Relaxed crystal structures

CsNbO3 (I4/mmm), relaxed in r2SCAN+rVV10:
{"group": "I4/mmm", "cell": {"a": 12.134, "c": 5.309}, "sites": [["Cs", "8h", 0.3396, 0.3396, 0], ["Nb", "8i", 0.3463, 0, 0], ["O", "8i", 0.2006, 0, 0], ["O", "16k", 0.1134, 0.6134, 0.25]]}

CsNbO3 (P-1), relaxed in r2SCAN+rVV10:
{"group": "P-1", "cell": {"a": 8.665, "b": 9.269, "c": 5.058, "alpha": 79.29, "beta": 99.96, "gamma": 87.71}, "sites": [["Cs", "2i", 0.4817, 0.8394, 0.8233], ["Cs", "2i", 0.2177, 0.4805, 0.725], ["Nb", "2i", 0.0995, 0.8242, 0.1341], ["Nb", "2i", 0.1443, 0.1199, 0.451], ["O", "2i", 0.2423, 0.6825, 1.1241], ["O", "2i", 0.3249, 0.1812, 0.607], ["O", "2i", 0.0786, 0.9787, 0.775], ["O", "2i", 0.2365, 0.9508, 0.3263], ["O", "2i", 0.9018, 0.763, 0.909], ["O", "2i", 0.0139, 0.7417, 0.448]]}

Cs2Nb2O5S (P-1), relaxed in r2SCAN+rVV10:
{"group": "P-1", "cell": {"a": 9.604, "b": 9.222, "c": 5.115, "alpha": 71.63, "beta": 100.24, "gamma": 101.36}, "sites": [["Cs", "2i", 0.4636, 0.8052, 0.946], ["Cs", "2i", 0.1596, 0.5078, 0.7665], ["Nb", "2i", 0.1173, 0.8746, 0.1576], ["Nb", "2i", 0.1743, 0.1205, 0.5223], ["O", "2i", 0.1756, 0.7014, 0.1656], ["S", "2i", 0.3445, 0.3289, 0.3855], ["O", "2i", 0.2467, 1.0363, 0.8962], ["O", "2i", 0.2406, 0.9438, 0.4509], ["O", "2i", 0.9732, 0.9131, 0.8041], ["O", "2i", -0.0386, 0.776, 0.3904]]}

CsNbO3 (P-1), relaxed in r2SCAN+rVV10:
{"group": "P-1", "cell": {"a": 9.268, "b": 9.255, "c": 5.057, "alpha": 67.28, "beta": 100.75, "gamma": 98.04}, "sites": [["Cs", "2i", 0.4804, 0.782, 0.9946], ["Cs", "2i", 0.1605, 0.4814, 0.8429], ["Nb", "2i", 0.1197, 0.8554, 0.1941], ["Nb", "2i", 0.176, 0.099, 0.5351], ["O", "2i", 0.1806, 0.6747, 0.219], ["O", "2i", 0.318, 0.2414, 0.382], ["O", "2i", 0.2584, 1.0135, 0.935], ["O", "2i", 0.2366, 0.901, 0.5085], ["O", "2i", 0.9786, 0.9215, 0.8036], ["O", "2i", -0.0498, 0.7635, 0.4104]]}

Cs2NbVO6 (P21/m), relaxed in r2SCAN+rVV10:
{"group": "P2_1/m", "cell": {"a": 5.425, "b": 5.947, "c": 12.025, "beta": 90.75}, "sites": [["Cs", "2e", 0.9407, 0.25, 0.3988], ["Cs", "2e", 0.9239, 0.75, 0.0964], ["V", "2e", 0.4612, 0.25, 0.1689], ["Nb", "2e", 0.4544, 0.75, 0.336], ["O", "2e", 0.1598, 0.25, 0.1518], ["O", "2e", 0.5936, 0.25, 0.0475], ["O", "2e", 0.1269, 0.75, 0.3475], ["O", "2e", 0.5843, 0.75, 0.4719], ["O", "4f", 0.556, 0.4916, 0.2492]]}
